Relaxed point defects in Mg2In2O5 (Pbam)

Each is one defect in a periodic cell, named by the atoms that it adds and removes. Nearby atoms may have rearranged, and its site needn't be the most stable one. Unless it was free, the lattice is the bulk crystal's, which may come from another functional.

Mg in place of one In atom (In23Mg25O60, charge -1), loosely relaxed in r2SCAN:
108
Lattice="0 0 9.0402 10.08 0 0 0 13.0445 0" pbc="T T T"
Mg 0.002 0.003 -0.001
O 3.803 0.835 0
In 7.664 1.753 -0.001
O 0.855 1.929 0.001
Mg 4.859 2.822 0.002
Mg 10.004 3.753 -0.001
O 8.837 5.689 0
Mg 4.994 6.47 0
In 7.456 8.225 0
O 4.168 8.485 -0.001
Mg 5.185 10.249 0
In 2.425 11.316 0
O 6.275 12.18 -0.001
Mg 5.038 0.001 1.504
O 8.668 0.459 1.506
In 2.313 1.568 1.503
O 6.069 1.827 1.506
O 8.555 3.181 1.508
O 3.516 3.333 1.511
O 1.032 4.687 1.486
In 7.36 4.981 1.508
O 3.623 6.052 1.491
Mg 0.022 6.509 1.496
O 6.438 6.974 1.505
In 2.731 8.035 1.499
O 9.048 8.354 1.508
O 6.576 9.694 1.508
O 1.543 9.867 1.51
O 4.022 11.209 1.506
In 7.77 11.498 1.503
O 1.411 12.587 1.508
Mg 0.003 0.004 3.01
O 3.803 0.829 3.016
In 7.664 1.74 3.013
O 0.869 1.952 3.016
Mg 4.885 2.785 3.006
Mg 9.96 3.751 3
O 5.921 4.553 3.013
In 2.619 4.781 2.956
O 8.839 5.683 3.015
Mg 5.02 6.51 3
O 1.223 7.39 3.014
In 7.461 8.231 3.011
O 4.162 8.485 3.014
Mg 0.147 9.3 3.01
Mg 5.184 10.251 3.012
O 9.21 11.085 3.012
In 2.425 11.317 3.011
O 6.275 12.181 3.013
O 8.671 0.459 4.52
In 2.314 1.545 4.519
O 6.069 1.825 4.519
O 8.55 3.182 4.519
O 3.508 3.338 4.522
O 1.035 4.692 4.519
In 7.352 4.98 4.521
O 3.625 6.05 4.519
Mg 0.009 6.519 4.518
O 6.44 6.978 4.518
In 2.728 8.052 4.52
O 9.052 8.356 4.519
O 6.576 9.694 4.52
O 1.536 9.867 4.518
O 4.018 11.206 4.52
In 7.77 11.498 4.519
O 1.405 12.583 4.52
Mg 5.04 13.041 4.52
Mg 0.003 0.004 6.03
O 3.803 0.831 6.024
In 7.664 1.741 6.026
O 0.87 1.952 6.025
Mg 4.885 2.786 6.037
Mg 9.958 3.75 6.039
O 5.921 4.554 6.027
O 8.839 5.685 6.024
Mg 5.019 6.51 6.038
O 1.222 7.389 6.024
In 7.461 8.231 6.026
O 4.163 8.484 6.025
Mg 0.147 9.301 6.028
Mg 5.183 10.252 6.028
O 9.21 11.085 6.027
In 2.424 11.316 6.028
O 6.275 12.181 6.027
In 2.621 4.782 6.08
Mg 5.038 0.002 7.536
O 8.668 0.459 7.532
In 2.313 1.569 7.539
O 6.069 1.827 7.532
O 8.555 3.181 7.532
O 3.514 3.335 7.534
O 1.031 4.687 7.549
In 7.361 4.981 7.53
O 3.622 6.053 7.547
Mg 0.02 6.508 7.541
O 6.438 6.974 7.533
In 2.731 8.036 7.539
O 9.047 8.354 7.529
O 6.576 9.693 7.532
O 1.543 9.867 7.528
O 4.021 11.21 7.534
In 7.77 11.498 7.535
O 1.412 12.587 7.532
O 5.942 4.549 9.038
Mg 2.607 4.818 9.036
O 1.206 7.423 9.038
Mg 0.149 9.296 9.038
O 9.214 11.083 9.039

In in place of one O atom (In25Mg24O59, charge +1), loosely relaxed in r2SCAN:
108
Lattice="0 0 9.0402 10.08 0 0 0 13.0445 0" pbc="T T T"
In 0.131 2.003 0.867
In 2.668 1.397 1.433
O 0.964 4.676 1.434
O 6.128 1.834 1.515
O 3.585 3.359 1.534
In 7.278 5.018 1.527
O 3.596 6.055 1.491
Mg 10.068 6.59 1.527
O 6.408 6.996 1.505
In 2.718 8.047 1.497
O 9.059 8.375 1.513
O 6.563 9.664 1.5
O 1.555 9.864 1.493
O 4.07 11.204 1.504
In 7.781 11.407 1.532
O 1.42 12.55 1.459
Mg 5.198 12.987 1.496
O 8.757 0.36 1.605
O 8.541 3.306 1.717
O 0.86 1.977 2.92
O 3.866 0.82 3.044
In 7.666 1.719 3.039
Mg 4.945 2.813 3.039
O 5.874 4.6 3.035
In 2.628 4.771 2.992
O 8.827 5.762 3.027
Mg 5.014 6.544 3.013
O 1.225 7.386 3.002
In 7.473 8.227 3.01
O 4.15 8.483 3
Mg 0.154 9.295 3.012
Mg 5.2 10.224 3.014
O 9.228 11.036 3.03
In 2.458 11.274 3.004
O 6.316 12.184 3.017
Mg 9.878 3.908 3.115
Mg 0.012 12.91 3.067
O 8.698 0.463 4.521
In 2.306 1.543 4.521
O 6.071 1.832 4.527
O 3.487 3.324 4.505
O 1.03 4.718 4.511
In 7.331 5 4.522
O 3.608 6.063 4.501
Mg 10.071 6.573 4.519
O 6.425 6.995 4.511
In 2.721 8.069 4.507
O 9.062 8.382 4.511
O 6.583 9.694 4.51
O 1.55 9.885 4.506
O 4.032 11.202 4.509
In 7.779 11.494 4.521
O 1.429 12.599 4.5
Mg 5.057 13.031 4.528
O 8.555 3.211 4.556
Mg 0.016 0.003 6.011
O 3.772 0.835 6.044
In 7.702 1.759 6.014
Mg 4.895 2.766 6.014
Mg 9.94 3.769 6.019
O 5.837 4.582 5.984
In 2.645 4.791 6.013
O 8.818 5.745 6.012
Mg 5.01 6.552 6.003
O 1.226 7.417 6.002
In 7.469 8.229 6.008
O 4.154 8.481 6.01
Mg 0.152 9.336 6.003
Mg 5.189 10.226 6.008
O 9.235 11.088 6.012
In 2.457 11.326 6.018
O 6.264 12.164 6.005
O 0.906 1.971 6.075
O 8.701 0.364 7.466
O 6.09 1.839 7.474
O 8.519 3.301 7.457
O 3.525 3.353 7.521
O 1.005 4.758 7.505
In 7.243 5.01 7.48
O 3.609 6.067 7.526
Mg 10.076 6.63 7.453
O 6.403 6.995 7.511
In 2.723 8.062 7.516
O 9.057 8.389 7.495
O 6.558 9.66 7.522
O 1.552 9.878 7.528
O 4.062 11.188 7.527
In 7.739 11.427 7.479
O 1.43 12.562 7.544
Mg 5.087 13.021 7.493
In 2.328 1.538 7.639
Mg 9.715 4.241 8.851
Mg 10.036 12.575 8.909
O 4.077 0.776 9.023
In 7.634 1.585 8.965
Mg 4.968 2.799 9.019
O 5.885 4.593 9.036
In 2.634 4.753 9.025
O 8.724 5.883 9.025
Mg 5.01 6.549 9.029
O 1.205 7.394 9.024
In 7.505 8.182 9.026
O 4.139 8.482 9.031
Mg 0.169 9.247 9.026
Mg 5.218 10.185 9.03
O 9.126 10.899 9.018
In 2.516 11.248 9.031
O 6.413 12.228 9.033

In in place of one O atom (In25Mg24O59, charge +3), loosely relaxed in r2SCAN:
108
Lattice="0 0 9.0402 10.08 0 0 0 13.0445 0" pbc="T T T"
O 6.443 12.372 0.004
In 0.251 2.064 0.887
O 8.853 0.496 1.447
O 0.931 4.641 1.421
O 6.1 1.85 1.526
O 8.612 3.181 1.476
O 3.499 3.303 1.525
In 7.29 5.017 1.506
O 3.588 6.024 1.49
Mg 10.052 6.599 1.527
O 6.404 6.999 1.501
In 2.702 8.03 1.497
O 9.048 8.382 1.517
O 6.551 9.697 1.499
O 1.557 9.875 1.492
O 4.087 11.231 1.513
In 7.785 11.422 1.518
O 1.458 12.586 1.46
Mg 5.194 12.993 1.524
In 2.686 1.337 1.581
O 0.915 1.965 2.914
O 5.903 4.572 3.01
In 2.605 4.778 2.994
O 8.815 5.678 2.988
Mg 5.014 6.533 3.006
O 1.218 7.36 2.995
In 7.451 8.237 3.004
O 4.135 8.474 2.993
Mg 0.14 9.306 3.006
Mg 5.185 10.194 3.02
O 9.244 11.095 2.997
In 2.466 11.242 3.02
O 6.419 12.298 3.004
O 3.937 0.813 3.098
In 7.63 1.649 3.052
Mg 4.943 2.824 3.066
Mg 9.869 3.884 3.102
Mg 0.042 12.938 3.063
O 8.725 0.467 4.51
O 8.542 3.179 4.51
O 3.485 3.323 4.516
O 1.017 4.697 4.499
In 7.322 4.992 4.521
O 3.611 6.051 4.495
Mg 10.066 6.554 4.509
O 6.43 6.99 4.504
In 2.715 8.055 4.504
O 9.048 8.372 4.503
O 6.583 9.717 4.505
O 1.545 9.881 4.505
O 4.058 11.204 4.513
In 7.807 11.487 4.522
O 1.458 12.604 4.502
In 2.329 1.54 4.563
O 6.077 1.841 4.552
Mg 5.091 13.029 4.556
Mg 0.025 0.006 6.018
In 7.688 1.733 6.024
Mg 4.889 2.781 6.024
Mg 9.927 3.756 6.016
O 5.844 4.568 5.991
In 2.621 4.808 6.005
O 8.816 5.666 6.019
Mg 5.01 6.548 5.999
O 1.221 7.401 5.995
In 7.452 8.238 6.006
O 4.147 8.483 6.009
Mg 0.143 9.336 6.001
Mg 5.191 10.222 6.017
O 9.252 11.122 6.026
In 2.465 11.303 6.019
O 6.314 12.215 6.022
O 3.795 0.836 6.055
O 0.894 1.965 6.078
Mg 10.067 6.636 7.437
O 8.741 0.429 7.547
O 6.049 1.853 7.487
O 0.986 4.761 7.492
In 7.245 4.996 7.482
O 3.608 6.051 7.516
O 6.404 6.995 7.503
In 2.714 8.052 7.507
O 9.052 8.392 7.483
O 6.558 9.688 7.538
O 1.554 9.884 7.524
O 4.077 11.204 7.542
In 7.747 11.45 7.488
Mg 5.07 13.032 7.503
In 2.344 1.506 7.575
O 8.528 3.212 7.577
O 3.453 3.33 7.564
O 1.453 12.581 7.563
Mg 9.713 4.29 8.844
Mg 10.068 12.575 8.926
O 3.92 0.835 9.018
In 7.52 1.528 8.976
Mg 4.909 2.838 9.031
O 5.888 4.581 9.038
In 2.59 4.801 9.016
O 8.702 5.898 9.02
Mg 5.011 6.545 9.023
O 1.2 7.376 9.021
In 7.505 8.179 9.02
O 4.116 8.468 9.032
Mg 0.16 9.247 9.022
Mg 5.198 10.14 9.033
O 9.124 10.917 9.021
In 2.527 11.221 9.036

In in place of one O atom (In25Mg24O59, charge +5), loosely relaxed in r2SCAN:
108
Lattice="0 0 9.0402 10.08 0 0 0 13.0445 0" pbc="T T T"
Mg 5.007 6.581 0.045
O 1.154 7.365 0.014
In 7.503 8.16 0.029
O 4.092 8.47 0.009
O 5.91 4.572 0.059
O 8.632 5.977 0.123
In 9.973 2.414 1.114
O 8.914 0.539 1.278
O 1.44 12.652 1.303
O 6.03 1.816 1.376
O 3.467 3.287 1.444
O 0.895 4.464 1.401
O 6.526 9.674 1.432
O 4.091 11.214 1.448
In 7.787 11.346 1.433
Mg 5.143 12.97 1.431
In 2.632 1.352 1.493
O 3.541 6.003 1.525
In 2.669 8.028 1.504
O 1.557 9.908 1.492
In 7.278 4.973 1.625
Mg 9.979 6.667 1.631
O 6.389 6.98 1.574
O 9.035 8.438 1.562
O 8.379 3.184 2.184
O 0.947 1.938 2.849
In 7.468 1.429 2.935
Mg 5.163 10.115 2.946
O 9.263 11.115 2.902
O 6.489 12.386 2.892
Mg 0.064 12.94 2.942
O 3.897 0.766 2.988
Mg 4.917 2.844 2.97
In 2.549 4.783 3.017
O 1.206 7.34 3.013
In 7.452 8.188 3.049
O 4.117 8.435 2.99
Mg 0.14 9.336 3.023
In 2.498 11.26 2.967
O 5.842 4.596 3.094
O 8.806 5.706 3.149
Mg 5 6.516 3.066
Mg 9.719 3.836 3.483
O 8.77 0.453 4.357
O 6.015 1.848 4.425
O 3.477 3.322 4.448
O 6.579 9.734 4.435
O 4.094 11.187 4.448
In 7.85 11.454 4.437
O 1.48 12.606 4.412
In 2.38 1.517 4.476
O 3.595 6.056 4.524
In 2.706 8.054 4.509
O 9.047 8.38 4.542
O 1.558 9.894 4.479
Mg 5.073 13.009 4.456
O 1.019 4.697 4.573
In 7.283 4.938 4.622
Mg 10.076 6.564 4.558
O 6.443 6.978 4.591
O 8.52 3.196 5.018
Mg 0.054 0.011 5.919
O 3.881 0.814 5.94
In 7.584 1.484 5.874
Mg 4.928 2.804 5.929
Mg 5.168 10.174 5.942
O 9.29 11.123 5.941
O 6.431 12.366 5.918
In 2.679 4.803 6.003
Mg 5.006 6.578 6.047
O 1.209 7.45 6.002
In 7.444 8.263 6.036
O 4.129 8.479 6.011
Mg 0.153 9.348 5.996
In 2.471 11.275 5.96
O 0.975 1.951 6.05
O 5.818 4.599 6.092
Mg 9.993 3.682 6.238
O 8.824 5.604 6.254
O 8.746 0.406 7.403
In 2.494 1.426 7.409
O 6.091 1.901 7.393
Mg 0.01 6.755 7.424
O 6.539 9.722 7.448
In 7.795 11.411 7.401
Mg 5.104 12.997 7.404
O 3.48 3.307 7.516
O 1.092 4.817 7.492
O 3.637 6.064 7.547
In 2.711 8.05 7.521
O 9.033 8.443 7.516
O 1.558 9.894 7.518
O 4.087 11.21 7.455
O 1.46 12.603 7.492
In 7.224 5.07 7.582
O 6.385 7.042 7.574
O 8.995 2.998 8.359
Mg 9.881 4.628 8.844
Mg 10.063 12.648 8.843
O 3.898 0.818 8.923
In 7.474 1.365 8.88
Mg 4.944 2.824 8.959
In 2.688 4.783 9.01
Mg 0.157 9.282 9.038
Mg 5.188 10.127 8.957
O 9.153 10.959 8.958
In 2.526 11.23 8.977
O 6.448 12.358 8.954

In in place of one O atom (In25Mg24O59, charge -1), loosely relaxed in r2SCAN:
108
Lattice="0 0 9.0402 10.08 0 0 0 13.0445 0" pbc="T T T"
O 0.869 1.977 0.025
O 5.891 4.544 0.017
In 2.676 4.787 0.018
Mg 5.058 6.53 0.003
O 3.988 10.993 1.45
In 7.734 11.461 1.443
Mg 4.761 12.76 1.358
In 2.269 1.54 1.541
O 8.85 3.552 1.523
O 1.091 4.864 1.469
In 7.366 5.001 1.505
O 3.682 6.091 1.493
Mg 0.004 6.606 1.453
O 6.466 6.986 1.505
In 2.743 8.089 1.485
O 9.094 8.37 1.49
O 6.581 9.647 1.472
O 1.507 9.851 1.504
O 1.451 12.523 1.489
O 8.963 0.16 1.564
O 3.484 3.348 1.651
In 6.415 1.499 2.169
In 8.774 1.864 2.934
O 6.183 12.199 2.912
O 3.523 0.503 3.032
O 0.846 2.208 3.031
Mg 10.007 4.161 3.004
O 5.923 4.69 3.043
In 2.593 4.945 3.015
Mg 5.08 6.589 3.008
O 1.283 7.369 3.011
In 7.536 8.263 3.006
O 4.178 8.459 2.999
Mg 0.195 9.249 3.009
Mg 5.209 10.175 2.981
O 9.047 10.823 3.017
In 2.531 11.354 3.021
Mg 10.075 12.485 3
O 8.847 5.857 3.052
Mg 4.802 3.118 3.319
In 2.219 1.507 4.53
O 1.01 4.822 4.542
In 7.385 5.036 4.542
O 3.658 6.083 4.515
O 6.458 7.023 4.527
In 2.75 8.109 4.518
O 9.101 8.383 4.532
O 6.564 9.682 4.476
O 1.558 9.89 4.497
O 4.066 11.125 4.51
In 7.695 11.496 4.499
O 1.311 12.535 4.507
Mg 4.942 13.032 4.516
O 8.75 0.344 4.582
Mg 10.077 6.614 4.565
O 5.719 1.865 4.665
O 8.609 3.298 4.675
O 3.376 3.362 4.663
In 7.516 1.684 5.785
O 3.568 0.549 6.033
O 0.852 1.959 6.048
O 5.895 4.622 6.02
In 2.571 4.878 6.045
O 8.804 5.836 6.045
Mg 5.055 6.545 6.027
O 1.272 7.38 6.023
In 7.511 8.225 6.023
O 4.185 8.455 6.024
Mg 0.161 9.36 6.011
Mg 5.195 10.212 6
O 9.152 11.037 5.992
In 2.475 11.425 6.018
O 6.226 12.181 5.978
Mg 10.038 12.996 6.042
Mg 4.849 2.901 6.121
Mg 9.943 3.729 6.069
O 8.639 0.434 7.425
O 5.943 1.811 7.378
In 2.269 1.508 7.547
O 8.582 3.271 7.495
O 1.018 4.727 7.542
In 7.351 4.998 7.537
O 3.636 6.054 7.53
Mg 10.075 6.57 7.528
O 6.426 6.977 7.542
In 2.732 8.076 7.519
O 9.089 8.387 7.514
O 6.582 9.656 7.477
O 1.535 9.871 7.498
O 4.012 11.151 7.533
In 7.737 11.482 7.494
Mg 5.017 13.012 7.485
O 3.474 3.319 7.606
O 1.337 12.559 7.553
In 7.675 1.786 8.794
O 3.75 0.801 9.03
Mg 4.891 2.724 9.014
Mg 9.977 3.778 9
O 8.784 5.871 9.01
O 1.243 7.426 9.016
In 7.523 8.178 9.025
O 4.178 8.439 9.013
Mg 0.141 9.303 9.015
Mg 5.204 10.165 8.977
O 9.172 11.021 8.979
In 2.371 11.245 9.008
O 6.183 12.068 8.996
Mg 10.055 13.002 9.007

In in place of one O atom (In25Mg24O59, charge +4, atomic moments summing to 0.7 μB), loosely relaxed in r2SCAN:
108
Lattice="0 0 9.0402 10.08 0 0 0 13.0445 0" pbc="T T T"
O 6.458 12.387 0.003
In 0.201 2.111 1.004
O 8.882 0.511 1.431
O 0.9 4.525 1.387
O 1.444 12.639 1.42
O 6.089 1.852 1.52
O 8.566 3.192 1.507
O 3.478 3.29 1.51
In 7.268 5.034 1.51
O 3.564 6.009 1.491
Mg 10.024 6.615 1.525
O 6.389 7.009 1.503
In 2.687 8.028 1.496
O 9.041 8.397 1.517
O 6.538 9.701 1.502
O 1.554 9.898 1.494
O 4.085 11.242 1.516
In 7.784 11.404 1.516
Mg 5.206 12.989 1.524
In 2.704 1.327 1.578
O 0.928 1.962 2.931
O 5.889 4.576 3.013
In 2.606 4.767 3
O 8.809 5.687 2.988
Mg 5.005 6.536 3.009
O 1.209 7.344 2.984
In 7.448 8.236 3.005
O 4.119 8.467 2.989
Mg 0.135 9.31 3.007
Mg 5.175 10.167 3.02
O 9.249 11.1 2.99
In 2.477 11.235 3.021
O 6.464 12.353 2.998
O 3.947 0.811 3.095
In 7.601 1.615 3.063
Mg 4.948 2.822 3.065
Mg 9.834 3.911 3.142
Mg 0.044 12.924 3.074
O 8.743 0.469 4.512
O 8.536 3.176 4.53
O 3.485 3.32 4.513
O 1.017 4.696 4.495
In 7.312 4.993 4.525
O 3.607 6.047 4.496
Mg 10.06 6.56 4.512
O 6.427 6.993 4.505
In 2.708 8.047 4.503
O 9.047 8.377 4.503
O 6.585 9.723 4.498
O 1.546 9.88 4.501
O 4.071 11.201 4.508
In 7.82 11.483 4.523
O 1.475 12.602 4.495
In 2.352 1.529 4.559
O 6.076 1.844 4.556
Mg 5.11 13.021 4.552
Mg 0.035 0.007 6.022
O 3.834 0.823 6.031
In 7.694 1.725 6.027
Mg 4.906 2.789 6.012
Mg 9.929 3.752 6.027
O 5.839 4.573 5.995
In 2.621 4.808 6.003
O 8.815 5.656 6.028
Mg 5.007 6.554 5.999
O 1.219 7.399 5.994
In 7.45 8.238 6.006
O 4.138 8.488 6.007
Mg 0.14 9.336 5.999
Mg 5.196 10.215 6.014
O 9.266 11.13 6.027
In 2.473 11.282 6.014
O 6.338 12.222 6.019
O 0.922 1.962 6.095
Mg 10.062 6.645 7.432
In 2.429 1.465 7.514
O 6.051 1.857 7.478
O 0.987 4.754 7.495
In 7.239 4.998 7.484
O 3.605 6.048 7.513
O 6.4 6.998 7.502
In 2.708 8.05 7.505
O 9.051 8.399 7.481
O 6.558 9.69 7.538
O 1.553 9.892 7.525
O 4.082 11.208 7.538
In 7.759 11.443 7.486
Mg 5.101 13.018 7.494
O 8.763 0.438 7.558
O 8.548 3.2 7.612
O 3.449 3.321 7.563
O 1.464 12.6 7.574
Mg 9.691 4.318 8.827
Mg 10.064 12.572 8.923
O 3.923 0.84 9.003
In 7.504 1.513 8.972
Mg 4.915 2.844 9.025
O 5.88 4.588 9.037
In 2.589 4.806 9.006
O 8.689 5.917 9.028
Mg 5.005 6.551 9.02
O 1.192 7.365 9.026
In 7.502 8.177 9.017
O 4.101 8.468 9.034
Mg 0.154 9.251 9.019
Mg 5.196 10.127 9.028
O 9.124 10.917 9.023
In 2.532 11.217 9.031

In in place of one Mg atom (In25Mg23O60, charge +1), loosely relaxed in r2SCAN:
108
Lattice="0 0 9.0402 10.08 0 0 0 13.0445 0" pbc="T T T"
O 3.803 0.843 -0.001
O 6.279 12.199 0
O 8.674 0.462 1.506
In 2.312 1.534 1.506
O 6.064 1.833 1.506
O 8.541 3.176 1.505
O 3.515 3.337 1.506
O 1.044 4.634 1.504
In 7.293 4.923 1.505
O 3.609 6.072 1.506
In 0.001 6.521 1.504
O 6.474 6.969 1.506
In 2.788 8.118 1.505
O 9.036 8.407 1.504
O 6.567 9.704 1.506
O 1.539 9.865 1.506
O 4.018 11.208 1.505
In 7.769 11.509 1.507
O 1.407 12.58 1.506
Mg 5.041 13.043 1.506
O 3.802 0.843 3.012
In 7.652 1.704 3.015
O 0.877 1.945 3.014
Mg 4.898 2.76 3.016
Mg 9.938 3.684 3.036
O 5.883 4.56 3.022
In 2.663 4.761 3.026
O 8.839 5.633 3.023
Mg 5.041 6.52 3.017
O 1.245 7.404 3.023
In 7.417 8.281 3.027
O 4.199 8.481 3.021
Mg 0.143 9.358 3.036
Mg 5.183 10.282 3.017
O 9.203 11.096 3.014
In 2.431 11.338 3.015
O 6.277 12.197 3.012
Mg 0 13.043 3.013
O 8.676 0.46 4.522
In 2.31 1.533 4.523
O 6.062 1.829 4.52
O 8.538 3.175 4.519
O 3.509 3.336 4.522
O 1.03 4.696 4.505
In 7.33 4.96 4.525
O 3.629 6.068 4.52
O 6.453 6.972 4.519
In 2.753 8.08 4.525
O 9.051 8.343 4.505
O 6.573 9.705 4.524
O 1.543 9.865 4.518
O 4.018 11.211 4.52
In 7.77 11.508 4.522
O 1.405 12.581 4.522
Mg 5.04 13.043 4.522
Mg 0.002 6.52 4.564
Mg 0.001 -0.001 6.026
O 3.804 0.846 6.026
In 7.656 1.713 6.026
O 0.873 1.964 6.026
Mg 4.893 2.774 6.025
Mg 9.932 3.729 6.027
O 5.891 4.561 6.024
In 2.622 4.79 6.025
O 8.842 5.657 6.026
Mg 5.04 6.52 6.025
O 1.24 7.384 6.025
In 7.459 8.25 6.025
O 4.19 8.479 6.025
Mg 0.149 9.311 6.026
Mg 5.187 10.267 6.026
O 9.208 11.076 6.025
In 2.425 11.325 6.026
O 6.277 12.196 6.026
O 8.676 0.46 7.53
In 2.31 1.533 7.529
O 6.062 1.83 7.532
O 8.537 3.175 7.533
O 3.507 3.336 7.528
O 1.029 4.696 7.545
In 7.327 4.96 7.525
O 3.629 6.067 7.531
Mg 10.078 6.518 7.486
O 6.452 6.973 7.53
In 2.753 8.079 7.525
O 9.052 8.344 7.545
O 6.574 9.705 7.528
O 1.544 9.864 7.533
O 4.019 11.211 7.532
In 7.771 11.508 7.528
O 1.406 12.58 7.53
Mg 5.04 13.042 7.53
In 7.65 1.702 9.037
O 0.878 1.944 9.038
Mg 4.896 2.761 9.035
Mg 9.936 3.681 9.016
O 5.883 4.56 9.03
In 2.662 4.762 9.023
O 8.836 5.637 9.026
Mg 5.041 6.521 9.034
O 1.246 7.404 9.026
In 7.418 8.279 9.023
O 4.198 8.481 9.03
Mg 0.144 9.359 9.016
Mg 5.185 10.279 9.035
O 9.203 11.096 9.038
In 2.43 11.338 9.037
Mg 0.001 13.043 9.038
